Relaxed structures from a DFT study of gaseous CF2=CH; name: 2,2-difluorovinyl radical

They can include metastable forms and fragments. An ion may have rearranged or come apart. Learned potentials proposed many of the starting structures.

The neutral form of the molecule with SMILES [CH]=C(F)F (2 C, 2 F and 1 H atoms, doublet), relaxed in ωB97X-D3(BJ):
5
pbc="F F F"
C 0.869 -0.209 0.257
C -0.375 -0.106 -0.109
F -1.026 1.035 -0.309
F -1.186 -1.122 -0.34
H 1.717 0.403 0.501

The cation of the molecule with SMILES [CH]=C(F)F (2 C, 2 F and 1 H atoms, charge +1, triplet), relaxed in ωB97X-D3(BJ):
5
pbc="F F F"
C 0.915 -0.217 0.203
C -0.449 -0.116 -0.101
F -1.035 0.994 -0.222
F -1.165 -1.134 -0.27
H 1.734 0.473 0.391

The anion of the molecule with SMILES [CH]=C(F)F (2 C, 2 F and 1 H atoms, charge -1, singlet), relaxed in ωB97X-D3(BJ):
5
pbc="F F F"
C 0.997 -0.377 0.192
C -0.268 -0.159 -0.034
F -0.974 1.042 -0.233
F -1.273 -1.097 -0.137
H 1.518 0.59 0.212
